Relaxed structures from a DFT study of interstitial O at the asymmetric 35.4° grain boundary (1 -4 1)/(-11 -4 5) (Σ27) in fcc Rh

They can include metastable forms and reference structures, such as a clean host or a free molecule. Learned potentials proposed many of the starting structures, and made any amorphous part.

The boundary with its guest (O2Rh222), relaxed in r2SCAN:
224
Lattice="8.0623 0 0.0016 2.6874 11.4019 0.0065 0.3468 1.0916 33.9107" pbc="T T T"
Rh 1.344 5.701 0
Rh 2.685 1.284 0.492
Rh 5.372 1.269 0.457
Rh 8.065 1.272 0.457
Rh 4.027 8.225 0.869
Rh 6.717 8.219 0.854
Rh 9.405 8.23 0.882
Rh 2.683 3.813 1.372
Rh 5.379 3.811 1.374
Rh 8.08 3.804 1.36
Rh 4.03 10.768 1.778
Rh 6.721 10.753 1.765
Rh 9.396 10.775 1.776
Rh 2.684 6.333 2.245
Rh 5.376 6.331 2.231
Rh 8.062 6.33 2.251
Rh 1.347 1.923 2.731
Rh 4.034 1.909 2.716
Rh 6.716 1.917 2.697
Rh 5.381 8.839 3.084
Rh 8.049 8.845 3.092
Rh 2.677 8.853 3.104
Rh 1.36 4.444 3.642
Rh 4.012 4.427 3.599
Rh 6.752 4.417 3.583
Rh 5.385 11.397 3.992
Rh 8.045 11.419 4.004
Rh 10.728 11.392 3.992
Rh 3.982 6.941 4.487
Rh 9.421 6.938 4.538
Rh 6.759 6.966 4.482
Rh 2.708 2.53 5.027
Rh 5.381 2.565 4.985
Rh 8.04 2.552 4.978
Rh 4.046 9.479 5.273
Rh 6.705 9.532 5.329
Rh 9.345 9.498 5.275
Rh 5.395 5.081 5.684
Rh 8.084 5.082 5.899
Rh 2.676 5.016 5.978
Rh 1.349 0.631 6.112
Rh 6.694 0.662 6.236
Rh 4.045 0.67 6.326
Rh 5.384 7.669 6.577
Rh 2.794 7.547 6.841
Rh 7.964 7.707 6.755
Rh 1.127 2.971 7.323
Rh 4.026 3.084 7.35
Rh 2.621 10.068 7.276
Rh 8.048 10.193 7.566
Rh 6.568 4.096 7.714
Rh 5.487 10.134 7.653
Rh 4.505 5.699 7.945
O 9.337 7.488 8.227
Rh 6.886 1.767 8.453
Rh 1.068 0.467 8.562
Rh 8.141 5.987 8.719
Rh 2.382 4.712 8.771
Rh 5.988 7.726 9.041
Rh 4.603 0.768 9.228
Rh 3.765 9.157 9.316
Rh 9.613 10.729 9.494
Rh 2.52 2.288 9.61
Rh 8.223 3.655 9.784
Rh 5.985 5.184 9.992
Rh 3.761 6.689 10.162
Rh 9.588 8.144 10.183
Rh 7.338 9.657 10.265
Rh 5.144 11.13 10.548
Rh 8.214 1.215 10.788
Rh 5.938 2.643 10.793
Rh 3.775 4.15 10.996
Rh 1.508 5.602 11.102
Rh 7.345 7.111 11.238
Rh 5.146 8.58 11.46
Rh 2.873 10.04 11.627
Rh 8.667 11.554 11.76
Rh 3.77 1.597 11.86
Rh 1.529 3.085 12.028
Rh 7.342 4.557 12.172
Rh 5.117 6.044 12.354
Rh 2.846 7.515 12.484
Rh 8.671 8.988 12.576
Rh 6.462 10.478 12.771
Rh 1.525 0.551 12.933
Rh 7.325 2.048 13.101
Rh 5.099 3.509 13.218
Rh 2.864 4.993 13.37
Rh 8.682 6.46 13.504
Rh 6.466 7.947 13.68
Rh 4.213 9.414 13.827
Rh 10.023 10.899 13.968
Rh 5.098 0.984 14.134
Rh 2.868 2.456 14.262
Rh 8.687 3.932 14.415
Rh 6.448 5.414 14.561
Rh 4.204 6.898 14.724
Rh 10.012 8.366 14.851
Rh 7.803 9.846 15.022
Rh 5.555 11.315 15.153
Rh 0.619 1.402 15.304
Rh 6.443 2.886 15.482
Rh 4.205 4.359 15.609
Rh 1.968 5.833 15.748
Rh 7.797 7.309 15.919
Rh 5.558 8.784 16.055
Rh 3.304 10.265 16.196
Rh 9.136 11.752 16.373
Rh 4.205 1.822 16.509
Rh 1.967 3.295 16.648
Rh 7.799 4.776 16.808
Rh 5.552 6.256 16.955
Rh 3.304 7.736 17.102
Rh 9.136 9.216 17.262
Rh 6.898 10.689 17.401
Rh 1.968 0.759 17.537
Rh 7.8 2.246 17.714
Rh 5.545 3.727 17.855
Rh 3.306 5.203 17.991
Rh 9.135 6.679 18.162
Rh 6.899 8.153 18.301
Rh 4.66 9.626 18.428
Rh 10.484 11.109 18.606
Rh 5.548 1.197 18.757
Rh 3.301 2.665 18.888
Rh 1.091 4.145 19.059
Rh 6.899 5.613 19.186
Rh 4.655 7.098 19.349
Rh 2.416 8.579 19.495
Rh 8.236 10.055 19.648
Rh 6.006 11.527 19.776
Rh 1.08 1.612 19.942
Rh 6.89 3.097 20.083
Rh 4.637 4.564 20.23
Rh 2.421 6.051 20.406
Rh 8.239 7.518 20.54
Rh 6.004 9.002 20.692
Rh 3.778 10.463 20.809
Rh 9.578 11.961 20.977
Rh 4.641 2.033 21.139
Rh 2.433 3.524 21.334
Rh 8.257 4.997 21.426
Rh 5.987 6.467 21.556
Rh 3.761 7.954 21.739
Rh 9.574 9.427 21.882
Rh 2.436 0.958 22.15
Rh 7.333 10.914 22.05
Rh 8.23 2.471 22.283
Rh 5.957 3.931 22.45
Rh 3.758 5.4 22.672
Rh 9.596 6.909 22.808
Rh 7.328 8.362 22.914
Rh 5.165 9.868 23.117
Rh 2.889 11.296 23.122
Rh 5.959 1.382 23.362
Rh 3.765 2.855 23.645
Rh 1.516 4.367 23.727
Rh 7.342 5.823 23.748
Rh 5.119 7.327 23.918
Rh 2.88 8.856 24.126
Rh 8.583 10.223 24.3
Rh 1.49 1.783 24.416
Rh 7.338 3.354 24.594
Rh 6.5 11.743 24.682
Rh 5.115 4.786 24.869
Rh 8.721 7.799 25.139
Rh 2.963 6.524 25.191
Rh 10.035 12.044 25.348
Rh 4.217 10.744 25.457
O 1.76 5.006 25.692
Rh 6.598 6.812 25.965
Rh 4.535 8.415 26.196
Rh 3.056 2.319 26.344
Rh 5.616 2.377 26.257
Rh 8.482 2.443 26.634
Rh 7.077 9.428 26.56
Rh 9.977 9.541 26.587
Rh 8.309 4.964 27.07
Rh 3.139 4.804 27.155
Rh 5.719 4.842 27.333
Rh 7.058 11.841 27.584
Rh 4.409 11.849 27.674
Rh 9.754 11.88 27.798
Rh 8.427 7.495 27.932
Rh 3.019 7.43 28.011
Rh 5.708 7.431 28.226
Rh 1.758 3.013 28.635
Rh 4.399 2.979 28.581
Rh 7.057 3.033 28.637
Rh 5.722 9.947 28.925
Rh 3.064 9.96 28.932
Rh 8.396 9.981 28.883
Rh 4.344 5.546 29.428
Rh 1.682 5.573 29.372
Rh 7.121 5.57 29.423
Rh 0.375 1.119 29.918
Rh 3.058 1.092 29.906
Rh 5.719 1.115 29.918
Rh 4.351 8.094 30.327
Rh 7.092 8.084 30.311
Rh 9.743 8.067 30.268
Rh 3.054 3.667 30.818
Rh 5.722 3.673 30.826
Rh 8.426 3.659 30.806
Rh 4.387 10.595 31.213
Rh 7.069 10.602 31.194
Rh 9.756 10.588 31.179
Rh 3.041 6.181 31.659
Rh 5.727 6.181 31.679
Rh 8.419 6.179 31.665
Rh 1.708 1.736 32.134
Rh 7.073 1.743 32.132
Rh 4.382 1.758 32.145
Rh 5.724 8.7 32.536
Rh 8.42 8.698 32.538
Rh 3.023 8.708 32.55
Rh 1.698 4.282 33.028
Rh 7.076 4.287 33.041
Rh 4.387 4.292 33.056
Rh 8.418 11.228 33.418
Rh 3.038 11.24 33.453
Rh 5.731 11.242 33.453
Rh 4.374 6.81 33.911
Rh 7.076 6.793 33.91

The boundary with its guests taken out again (Rh222), relaxed in r2SCAN:
222
Lattice="8.0623 0 0.004 2.6874 11.4019 0.0101 0.3701 1.1356 33.832" pbc="T T T"
Rh 6.723 5.709 0.017
Rh 2.685 1.286 0.496
Rh 5.372 1.27 0.458
Rh 8.066 1.272 0.457
Rh 6.715 8.225 0.849
Rh 4.024 8.22 0.862
Rh 9.401 8.227 0.878
Rh 2.688 3.815 1.377
Rh 5.38 3.811 1.379
Rh 8.084 3.799 1.36
Rh 4.031 10.77 1.776
Rh 6.723 10.76 1.761
Rh 9.394 10.775 1.772
Rh 2.676 6.328 2.239
Rh 5.366 6.33 2.236
Rh 8.064 6.328 2.248
Rh 1.353 1.921 2.737
Rh 4.037 1.903 2.727
Rh 6.715 1.917 2.697
Rh 5.381 8.846 3.075
Rh 8.038 8.846 3.082
Rh 2.673 8.851 3.095
Rh 1.368 4.443 3.645
Rh 4.007 4.422 3.614
Rh 6.758 4.411 3.585
Rh 5.399 11.402 3.994
Rh 8.051 11.415 4.011
Rh 10.721 11.39 3.991
Rh 3.973 6.962 4.474
Rh 6.737 6.969 4.465
Rh 9.425 6.958 4.552
Rh 8.04 2.535 4.979
Rh 2.721 2.557 5.049
Rh 5.396 2.552 5.004
Rh 4.046 9.5 5.242
Rh 6.695 9.509 5.343
Rh 9.324 9.478 5.258
Rh 5.398 5.098 5.668
Rh 8.105 5.092 5.86
Rh 2.686 5.115 6.002
Rh 1.357 0.625 6.096
Rh 6.722 0.606 6.246
Rh 4.065 0.653 6.348
Rh 5.298 7.671 6.578
Rh 8.015 7.637 6.716
Rh 1.145 2.978 7.304
Rh 2.614 9.878 7.257
Rh 4.039 3.081 7.353
Rh 8.067 10.103 7.566
Rh 6.637 4.139 7.687
Rh 2.472 7.327 7.71
Rh 5.496 10.111 7.65
Rh 4.57 5.659 7.939
Rh 6.91 1.798 8.422
Rh 1.049 0.409 8.508
Rh 2.374 4.77 8.725
Rh 8.218 6.203 8.788
Rh 6.028 7.752 9.01
Rh 4.605 0.788 9.155
Rh 3.763 9.166 9.322
Rh 9.606 10.758 9.459
Rh 2.499 2.289 9.566
Rh 8.256 3.72 9.734
Rh 6.031 5.214 9.962
Rh 3.759 6.71 10.104
Rh 9.56 8.132 10.122
Rh 7.357 9.68 10.243
Rh 5.156 11.136 10.502
Rh 8.231 1.255 10.723
Rh 5.955 2.672 10.747
Rh 3.792 4.165 10.942
Rh 1.52 5.633 11.072
Rh 7.37 7.141 11.214
Rh 5.161 8.601 11.434
Rh 2.885 10.078 11.597
Rh 8.685 11.583 11.72
Rh 3.786 1.626 11.814
Rh 1.546 3.115 11.989
Rh 7.358 4.582 12.141
Rh 5.129 6.069 12.302
Rh 2.863 7.543 12.445
Rh 8.691 9.021 12.544
Rh 6.476 10.508 12.727
Rh 1.544 0.584 12.887
Rh 7.345 2.074 13.057
Rh 5.113 3.537 13.172
Rh 2.881 5.016 13.326
Rh 8.699 6.485 13.474
Rh 6.482 7.967 13.641
Rh 4.232 9.444 13.79
Rh 10.04 10.925 13.929
Rh 5.116 1.008 14.091
Rh 2.887 2.478 14.22
Rh 8.708 3.956 14.378
Rh 6.466 5.435 14.529
Rh 4.217 6.922 14.673
Rh 10.032 8.393 14.817
Rh 7.817 9.869 14.984
Rh 5.574 11.342 15.115
Rh 0.637 1.427 15.262
Rh 6.461 2.909 15.439
Rh 4.225 4.385 15.57
Rh 1.986 5.858 15.709
Rh 7.812 7.335 15.88
Rh 5.572 8.811 16.019
Rh 3.32 10.294 16.158
Rh 9.151 11.779 16.333
Rh 4.222 1.85 16.471
Rh 1.985 3.322 16.607
Rh 7.814 4.802 16.769
Rh 5.568 6.282 16.915
Rh 3.322 7.761 17.062
Rh 9.152 9.242 17.224
Rh 6.914 10.714 17.36
Rh 1.985 0.785 17.498
Rh 7.816 2.27 17.673
Rh 5.564 3.752 17.812
Rh 3.324 5.228 17.951
Rh 9.15 6.705 18.122
Rh 6.912 8.179 18.261
Rh 4.675 9.654 18.392
Rh 10.499 11.137 18.569
Rh 5.562 1.222 18.716
Rh 3.319 2.694 18.847
Rh 1.105 4.17 19.014
Rh 6.92 5.641 19.158
Rh 4.67 7.129 19.302
Rh 2.428 8.607 19.453
Rh 8.25 10.085 19.611
Rh 6.021 11.555 19.74
Rh 1.097 1.638 19.902
Rh 6.904 3.12 20.041
Rh 4.655 4.597 20.19
Rh 2.437 6.078 20.357
Rh 8.256 7.547 20.505
Rh 6.023 9.027 20.659
Rh 3.792 10.489 20.774
Rh 9.593 11.98 20.944
Rh 4.66 2.056 21.104
Rh 2.446 3.542 21.287
Rh 8.273 5.02 21.386
Rh 6.008 6.495 21.529
Rh 3.778 7.981 21.69
Rh 9.59 9.449 21.842
Rh 7.35 10.938 22.017
Rh 2.452 0.98 22.111
Rh 8.252 2.486 22.234
Rh 5.976 3.962 22.397
Rh 3.766 5.423 22.617
Rh 9.616 6.931 22.759
Rh 7.344 8.399 22.889
Rh 5.181 9.891 23.084
Rh 2.905 11.309 23.108
Rh 5.98 1.428 23.329
Rh 3.779 2.884 23.588
Rh 1.577 4.431 23.709
Rh 7.377 5.854 23.727
Rh 5.105 7.35 23.869
Rh 2.88 8.844 24.097
Rh 8.638 10.275 24.265
Rh 1.53 1.806 24.372
Rh 7.373 3.398 24.509
Rh 6.531 11.776 24.676
Rh 5.108 4.812 24.821
Rh 2.919 6.36 25.043
Rh 8.763 7.794 25.106
Rh 10.088 12.155 25.323
Rh 4.227 10.766 25.409
Rh 6.567 6.905 25.892
Rh 8.664 5.236 26.121
Rh 4.499 8.425 26.144
Rh 5.64 2.453 26.181
Rh 3.069 2.461 26.265
Rh 7.097 9.482 26.478
Rh 9.991 9.586 26.527
Rh 8.522 2.686 26.574
Rh 3.121 4.927 27.115
Rh 5.838 4.892 27.253
Rh 7.071 11.91 27.483
Rh 4.415 11.958 27.585
Rh 9.779 11.938 27.735
Rh 8.451 7.448 27.829
Rh 3.031 7.472 27.971
Rh 5.739 7.466 28.163
Rh 4.442 3.055 28.488
Rh 1.813 3.086 28.573
Rh 7.09 3.064 28.589
Rh 5.741 10.011 28.827
Rh 8.415 10.007 28.782
Rh 3.096 10.029 28.852
Rh 1.712 5.606 29.279
Rh 4.399 5.595 29.366
Rh 7.164 5.602 29.357
Rh 3.085 1.149 29.82
Rh 0.415 1.173 29.84
Rh 5.738 1.162 29.837
Rh 7.129 8.142 30.217
Rh 9.769 8.121 30.186
Rh 4.378 8.153 30.246
Rh 3.098 3.718 30.749
Rh 8.463 3.713 30.736
Rh 5.755 3.718 30.756
Rh 4.421 10.647 31.134
Rh 9.783 10.643 31.094
Rh 7.099 10.661 31.104
Rh 3.072 6.236 31.583
Rh 5.77 6.233 31.595
Rh 8.46 6.236 31.592
Rh 1.742 1.788 32.059
Rh 4.413 1.804 32.07
Rh 7.106 1.793 32.055
Rh 8.448 8.748 32.454
Rh 3.052 8.765 32.471
Rh 5.757 8.753 32.452
Rh 1.735 4.336 32.953
Rh 4.421 4.339 32.982
Rh 7.112 4.344 32.969
Rh 8.451 11.278 33.335
Rh 3.07 11.292 33.374
Rh 5.765 11.293 33.373
Rh 1.714 6.837 33.832
Rh 4.414 6.854 33.814
